Relaxed crystal structures

YTiGe (I4/mmm), relaxed in PBE:
{"group": "I4/mmm", "cell": {"a": 4.057, "c": 15.454}, "sites": [["Y", "4e", 0, 0, 0.1741], ["Ti", "4c", 0, 0.5, 0], ["Ge", "4e", 0, 0, 0.3775]]}
